Relaxed structures from a DFT study of an O vacancy near the interface of amorphous Al2O3 on amorphous InGaZn4O7

They can include metastable forms and reference structures, such as a clean host or a free molecule. Learned potentials proposed many of the starting structures, and made any amorphous part.

A periodic cell (Al104Ga22In22O309Zn88), relaxed in HSE06:
545
Lattice="11 11 0 -11 11 0 0 0 25.5228" pbc="T T T"
Zn 3.569 4.364 0.049
Al -7.377 12.332 0.034
Al 3.623 12.338 0.014
Zn 3.567 15.389 0.039
Zn 0.556 1.333 0.189
O -2.435 7.748 0.162
Zn 0.564 12.327 0.198
O -5.477 14.874 0.186
O 5.512 14.875 0.158
O -2.427 18.77 0.164
Al -0.308 4.571 0.318
Al -0.308 15.586 0.335
Zn 2.244 6.971 0.362
Zn -0.481 7.89 0.433
Zn -5.912 8.634 0.364
Zn 5.1 8.629 0.362
Zn 2.233 17.973 0.363
Zn -0.476 18.914 0.432
Ga -4.346 11.488 0.495
Ga 6.644 11.495 0.496
O -3.989 9.719 0.558
O 7.006 9.727 0.558
In -3.423 5.82 0.658
In -3.409 16.831 0.675
O -7.801 8.838 0.764
O 3.21 8.833 0.755
O 2.999 5.602 1.414
O -4.989 7.2 1.407
O 6.02 7.201 1.416
Zn -2.37 13.28 1.421
Zn 8.622 13.282 1.419
O 2.996 16.612 1.419
O 3.959 12.847 1.675
O -7.042 12.85 1.69
O -0.563 1.541 1.823
O -0.556 12.546 1.833
O -3.227 3.971 2.049
O -0.13 4.463 2.102
O 0.872 7.595 2.086
In -3.254 8.448 2.102
In 7.76 8.457 2.098
O -4.122 12.346 2.104
O 6.869 12.357 2.098
O -3.216 14.967 2.061
O -0.126 15.479 2.118
O 0.878 18.598 2.084
In 5.721 14.192 2.249
In -5.269 14.179 2.269
Zn 4.467 6.511 2.364
Zn 4.464 17.528 2.369
O -2.353 6.579 2.534
O -2.341 17.581 2.541
Zn 1.359 5.694 2.553
Zn -8.624 8.899 2.614
Zn 2.367 8.913 2.594
Zn 1.372 16.697 2.575
Zn -0.257 10.884 2.817
Zn 10.745 10.887 2.806
O -1.468 9.361 2.937
O -1.448 20.352 2.937
O -9.303 10.68 3.024
O 1.692 10.691 2.984
Ga 3.059 11.955 3.038
Zn 0.339 2.782 3.143
Ga -7.935 11.954 3.055
Zn 0.344 13.785 3.156
O -6.129 15.857 3.29
O 4.872 15.876 3.288
Zn -0.513 7.697 3.529
Zn -0.494 18.695 3.531
In -2.067 4.817 3.623
O -7.198 7.912 3.619
O 3.803 7.918 3.586
O -4.051 9.575 3.627
O 6.975 9.589 3.618
In -2.042 15.814 3.625
O 2.182 2.446 3.785
O 4.404 11.017 3.842
O 2.187 13.444 3.79
O -6.59 11.01 3.857
Zn -4.682 11.63 3.856
Zn 6.304 11.651 3.856
O 5.549 13.555 4.343
O 1.962 5.468 4.424
Zn 5.303 8.933 4.401
O -5.44 13.525 4.366
O 1.968 16.457 4.443
Zn -5.716 8.944 4.46
In 3.43 3.862 4.632
Ga -2.371 9.999 4.583
Ga 8.653 10.005 4.582
In 3.454 14.849 4.617
O -0.799 3.374 4.673
O -0.776 14.395 4.688
Zn -5.257 5.717 4.818
O 10.294 11.142 4.782
O -0.744 11.159 4.786
Zn -5.221 16.692 4.798
O 0.9 8.379 4.855
O 0.935 19.365 4.851
O -1.04 6.279 4.987
Zn 2.593 7.339 5.029
O -1.029 17.303 5.011
Zn 2.623 18.306 5.082
O -3.432 5.012 5.261
Zn -9.984 10.303 5.253
Zn 0.941 10.307 5.335
O 7.698 11.442 5.326
O -3.402 15.997 5.265
O -3.336 11.401 5.374
O 6.356 7.347 5.518
O -4.677 7.362 5.559
In 0.385 4.819 5.698
O -2.094 8.59 5.734
Zn 4.236 11.413 5.741
Zn -6.707 11.493 5.739
In 0.398 15.829 5.736
O -2.073 19.624 5.775
Ga -2.905 6.841 5.894
Zn -1.587 12.543 5.944
Zn 9.425 12.552 5.909
Ga -2.871 17.848 5.876
O -6.34 15.632 6.059
O 4.635 15.64 6.074
O -5.912 9.745 6.228
O 5.161 9.741 6.155
O -8.562 11.23 6.209
In -4.54 14.206 6.182
In 6.44 14.221 6.176
O 2.4 11.217 6.253
O 1.827 3.575 6.62
In -0.296 7.912 6.577
In -0.25 18.925 6.58
O 1.815 14.604 6.691
O 3.245 7.779 6.787
O 3.261 18.726 6.849
Zn 6.654 10.837 6.884
Zn 1.515 1.661 7.005
Zn -4.349 10.784 6.954
O 5.369 12.462 6.99
Zn 1.54 12.687 7.049
O -5.608 12.456 7.057
O 8.19 13.461 7.143
Zn 5.3 8.132 7.176
O -2.82 13.443 7.163
Zn -5.633 8.136 7.257
O 0.547 6.153 7.37
O 0.631 9.548 7.384
Zn -8.17 9.595 7.447
O 0.569 17.161 7.423
O 0.771 20.469 7.439
Zn 2.674 9.559 7.549
O -0.297 1.443 7.566
O -0.291 12.524 7.593
O -2.299 6.875 7.703
O -2.267 17.882 7.698
Zn 4.718 5.146 7.923
Zn 4.667 16.128 7.953
Zn 2.335 6.762 8.126
O 6.233 15.048 8.183
O -4.731 15.064 8.178
Zn 2.334 17.813 8.245
O 6.774 9.709 8.437
Zn -1.29 2.844 8.53
Ga 1.949 3.844 8.478
O 5.606 6.795 8.514
O -4.19 9.592 8.473
Ga 1.969 14.865 8.542
O -5.424 6.753 8.558
Zn 0.001 10.879 8.636
Zn -6.766 12.209 8.607
Zn 4.254 12.224 8.558
Zn -1.321 13.873 8.56
Zn 0.066 21.815 8.617
Zn -4.035 13.387 8.836
Zn 7.011 13.403 8.806
Zn -3.677 16.624 8.832
Zn -3.726 5.641 8.856
Zn -0.829 5.715 8.877
O 3.843 10.346 8.918
O -8.457 13.145 8.904
O 2.591 13.166 8.918
O 3.11 5.153 8.998
In 8.29 8.495 9.043
O -7.148 10.322 8.956
Zn -0.73 16.719 8.973
O 3.123 16.142 9.137
In -2.592 8.48 9.223
O 0.32 4.003 9.268
O -2.262 4.452 9.358
O -2.195 15.48 9.367
O 2.142 8.008 9.532
O 0.415 15.028 9.464
O 9.498 10.079 9.615
O -1.498 10.19 9.713
O 5.7 12.425 9.927
O 2.391 18.76 9.867
Zn 5.645 10.227 10.048
O -5.346 12.446 9.978
O -0.739 7.252 10.084
Zn -5.281 10.242 10.093
O 8.57 13.021 10.092
O -2.457 13.066 10.099
O 1.165 11.041 10.231
O -9.85 10.94 10.255
O -0.506 18.118 10.283
Zn -5.477 7.295 10.414
Zn 5.57 7.304 10.392
O -3.443 18.1 10.376
O -3.494 7.071 10.458
In -8.141 9.637 10.729
In 2.823 9.659 10.674
Ga 8.493 11.292 10.691
Ga 0.963 7.364 10.772
Ga -2.453 11.404 10.851
In -8.879 12.684 10.973
In 2.152 12.738 10.984
Ga -2.56 3.684 11.107
Zn 3.427 5.247 11.071
Ga -2.588 14.69 11.148
Ga 1.133 18.257 11.07
O 4.68 8.816 11.223
Zn 3.503 16.112 11.226
Zn 0.37 4.382 11.277
O -6.236 8.856 11.268
O 7.126 10.32 11.318
O -4.407 14.923 11.347
Zn -0.265 20.86 11.32
Zn -0.209 10.063 11.38
O -3.817 10.377 11.375
Ga 5.423 13.455 11.406
O 6.635 14.861 11.421
Zn 0.409 15.427 11.423
O 1.606 5.815 11.5
Ga -5.615 13.512 11.459
O -7.332 14.278 11.474
O 3.737 14.194 11.564
Zn -2.016 17.946 11.71
O -1.402 4.957 11.847
Zn -2.043 6.94 11.788
O 3.475 11.342 11.826
O 4.936 6.165 11.896
O 1.182 8.81 11.908
O -7.56 11.354 11.869
O -1.4 15.949 11.869
O 0.573 2.599 11.997
O -6.031 6.135 11.976
O 1.202 19.809 12.048
O 9.652 11.261 12.105
O 1.75 16.783 12.077
O -1.225 11.46 12.209
O 0.738 13.68 12.185
O -1.591 8.663 12.623
O -1.584 19.618 12.654
Zn -4.497 5.302 12.805
Zn -4.584 16.293 12.8
Ga -0.827 1.774 12.926
O -2.561 13.666 12.923
O -2.429 2.701 12.975
Zn 4.652 7.821 12.977
Zn -6.24 7.853 12.987
Zn -3.218 9.621 13.043
Zn 7.758 9.582 12.993
O -5.335 12.609 13.118
O 5.664 12.61 13.142
Ga -0.835 13.021 13.155
Al 4.116 11.539 13.425
Zn 3.257 3.926 13.456
Al -6.898 11.722 13.454
Zn 0.097 8.604 13.578
O -3.019 17.283 13.598
O -2.942 6.188 13.67
Zn 0.04 19.57 13.687
Zn -1.292 5.107 13.819
Zn -1.383 16.312 13.826
O 3.044 18.594 13.902
O 2.955 7.501 13.965
O -7.87 13.025 14.035
Zn 4.324 14.272 14.027
Al 2.066 17.109 14.026
O 6.3 8.353 14.074
Ga 7.159 13.399 14.119
Ga -3.97 13.482 14.141
Zn 1.588 13.714 14.139
O 0.221 6.766 14.185
O -4.666 8.29 14.152
Al 1.967 6.041 14.315
O 4.203 9.99 14.344
O 3.21 12.682 14.3
O 2.762 15.461 14.251
O 0.289 17.682 14.286
O 0.011 1.152 14.38
Zn 1.349 2.526 14.434
O -6.796 10.138 14.393
O -0.452 14.799 14.404
O 6.214 15.034 14.359
O -4.71 15.151 14.359
O 0.19 12.316 14.451
O -0.02 3.96 14.564
O -3.78 10.603 14.639
O 7.214 10.651 14.597
O 1.247 9.689 14.788
O 1.227 20.65 14.838
Al -8.133 9 14.948
Al -3.398 7.298 14.999
Al 2.832 8.934 14.966
Al -3.509 18.314 14.964
Al 5.784 9.762 15.228
Al -5.215 9.756 15.27
Al 0.364 11.032 15.545
Al -10.677 10.978 15.588
O -1.888 7.887 15.826
O -3.221 12.906 15.797
O 7.857 12.879 15.791
O -2.07 18.796 15.89
O 4.2 5.5 16.048
Al -0.16 6.898 15.96
O 9.692 10.383 16.021
O -1.294 10.487 15.955
Al -2.898 11.208 15.998
Al 8.125 11.155 15.981
Al -5.032 15.737 16.016
O 4.418 16.689 16.036
O 1.944 17.05 16.032
O 1.425 5.851 16.094
Al -0.196 14.803 16.108
Al 5.917 15.726 16.069
Al 0.312 17.708 16.093
O 1.928 3.234 16.237
O 4.578 14.229 16.16
Al 3.018 15.428 16.152
O -4.403 17.428 16.171
Al 0.334 4.322 16.262
O -4.044 6.288 16.291
O -6.054 14.132 16.332
O 1.524 14.273 16.263
O 5.292 11.16 16.545
Al 3.447 3.984 16.573
O -1.086 5.513 16.553
O 3.132 8.337 16.584
O -7.82 8.466 16.592
O -5.602 11.112 16.602
O -4.637 8.83 16.708
O 6.366 8.932 16.693
O -0.778 16.452 16.651
O -3.664 4.037 17.046
Al -1.277 9.073 16.998
O -10.02 11.594 16.998
O -3.504 15.23 16.976
Al -1.31 19.9 16.98
O 0.3 8.27 17.051
O 0.886 11.55 17.063
Al 4.74 12.749 17.089
O 0.325 19.202 17.071
Al -6.01 12.678 17.301
O -1.121 13.942 17.256
O -0.188 3.125 17.409
Al 3.484 17.499 17.387
Al -2.577 5.357 17.512
Al 3.486 6.377 17.486
Al 1.592 13.007 17.534
Al -2.975 13.591 17.518
Al 1.457 2.125 17.61
Al 7.685 13.366 17.56
Al -2.312 16.351 17.605
O -3.231 10.927 17.742
O 7.664 11.105 17.73
Al -4.6 7.44 17.841
Al 6.414 7.439 17.758
Al 1.892 8.6 17.832
Al 1.925 19.688 17.835
O -7.679 12.589 17.921
O 3.088 15.724 17.939
Al -4.884 10.185 17.99
Al 6.048 10.235 17.973
O 3.238 12.504 17.961
O 3.174 4.654 18.157
O -4.662 13.309 18.335
O 6.024 13.277 18.261
O 5.021 6.547 18.447
O -6.017 6.58 18.451
O -3.193 17.589 18.509
O -3.279 6.573 18.632
O 2.386 7.143 18.63
O 2.394 18.21 18.617
O -1.501 9.424 18.709
O 9.446 9.454 18.656
O 2.192 9.994 18.835
O -8.808 10.076 18.837
O 8.969 12.93 18.755
O 1.094 13.953 18.928
Al -0.698 3.18 19.095
O -1.871 4.559 19.057
O -5.021 8.815 19.111
O 6.007 8.8 19.067
O -2.132 12.872 19.057
Al -0.767 14.07 19.127
Al 8.987 11.185 19.19
Al -7.71 11.415 19.232
O -1.791 15.577 19.162
O 1.367 2.781 19.271
Al -2.034 11.126 19.259
O 5.052 11.077 19.33
O -5.913 11.168 19.287
Al 3.297 11.295 19.254
Al 2.491 15.196 19.482
Al 2.594 4.076 19.729
Al 5.631 14.109 19.75
Al -5.125 14.086 19.817
O -4.599 4.667 20.052
O 1.128 5.276 20.075
Al -2.817 5.598 20.15
Al -5.826 5.934 20.083
Al 5.196 5.919 20.092
Al -0.989 8.469 20.078
O 3.866 14.098 20.126
O -4.502 15.715 20.09
O 1.125 16.291 20.081
O 0.711 19.429 20.145
Al -1.016 19.542 20.059
O 0.734 8.381 20.168
O 10.668 11.277 20.245
O -6.903 14.052 20.217
Al -2.818 16.647 20.162
Al 1.999 6.925 20.34
O -0.315 11.233 20.286
Al 2.019 17.963 20.332
Al 1.173 10.115 20.437
Al -9.813 10.156 20.428
O -1.644 6.956 20.471
O 7.786 10.946 20.518
O -1.706 18.039 20.452
Al -5.975 8.629 20.588
Al 5.06 8.633 20.558
O -3.228 10.793 20.563
O 3.555 16.578 20.639
O 3.598 5.53 20.686
Al -4.882 11.313 20.812
O -8.518 11.382 20.812
O 2.442 11.38 20.799
O -0.548 3.063 20.939
Al 6.095 11.354 20.851
O -7.7 8.327 20.978
O 3.335 8.302 20.964
O -0.449 14.011 20.96
O 5.836 13.064 21.145
O -5.161 7.148 21.201
O 5.868 7.149 21.191
O -4.949 13.026 21.228
Al 0.536 4.369 21.426
Al 0.575 15.353 21.439
Al -0.24 1.457 21.646
O -1.486 9.159 21.645
O -5.694 9.989 21.645
O -1.509 20.219 21.627
O 5.335 9.972 21.652
Al -0.251 12.409 21.684
Al -6.58 13.572 21.92
Al 4.187 13.629 21.871
O 2.166 3.795 22.012
O -2.65 5.534 22.018
O -2.6 16.555 22.026
O 1.846 6.627 22.141
O 2.19 14.747 22.061
O 1.828 17.635 22.137
Al -1.975 7.281 22.189
Al -2.587 10.466 22.24
Al 8.419 10.538 22.202
Al -1.973 18.309 22.185
O -10.067 10.093 22.36
O 0.946 10.052 22.374
Al 3.293 5.314 22.529
O -1.766 12.113 22.526
O 9.26 12.156 22.53
Al 3.277 16.333 22.514
Al -8.635 11.316 22.585
Al 2.339 11.296 22.596
Al 2.993 8.043 22.737
Al -8.027 8.059 22.75
O -6.998 12.114 22.794
O 3.939 12.131 22.784
O 4.7 15.076 22.82
O 1.091 1.636 22.895
O 1.067 12.604 22.939
O -6.259 15.053 22.864
O -0.231 4.816 22.967
O -3.369 7.923 23.007
O 7.639 7.921 23.017
O 6.85 11.339 22.966
O -0.21 15.811 22.971
Al -5.027 7.204 23.088
Al 5.986 7.207 23.088
O -4.136 11.266 23.052
O -6.794 6.818 23.165
O 4.226 6.804 23.168
O -0.557 18.51 23.247
Al -2.058 4.582 23.34
O -0.563 7.472 23.269
Al -2.041 15.589 23.35
Al -0.375 9.28 23.382
Al -5.911 10.545 23.387
Al 5.073 10.552 23.373
O -3.431 14.374 23.413
O 7.547 14.375 23.398
Al -0.389 20.324 23.369
O -7.743 9.831 23.474
O 3.27 9.818 23.464
Al -3.099 12.644 23.549
Al 7.91 12.664 23.552
Al 0.824 6.345 23.652
Al 0.815 17.361 23.652
Al 1.659 3.258 23.751
Al 1.637 14.263 23.783
O -2.012 9.922 23.897
O 8.959 9.963 23.874
Al -4.933 15.213 24.042
Al 6.033 15.207 23.997
O 2.282 5.068 24.085
O -5.25 8.848 24.08
O 5.761 8.864 24.077
O 2.27 16.092 24.089
O -4.464 5.866 24.211
O 1.948 7.849 24.207
O -4.445 16.874 24.226
O 1.931 18.865 24.214
Al -3.293 8.881 24.547
Al 7.707 8.895 24.541
O -7.973 13.719 24.744
O 3.013 13.737 24.76
Al -8.882 9.566 24.993
Al 2.128 9.552 24.985
O 0.402 3.152 25.077
O -1.925 4.732 25.118
O 0.311 9.509 25.086
O -5.952 11.385 25.094
O 5.057 11.406 25.062
O 0.39 14.158 25.104
O -1.92 15.745 25.128
O 0.296 20.54 25.075
O -2.977 12.472 25.274
O 8.019 12.466 25.27
O 0.352 6.139 25.417
O 2.179 11.311 25.443
O 0.336 17.157 25.414
O -8.827 11.317 25.468
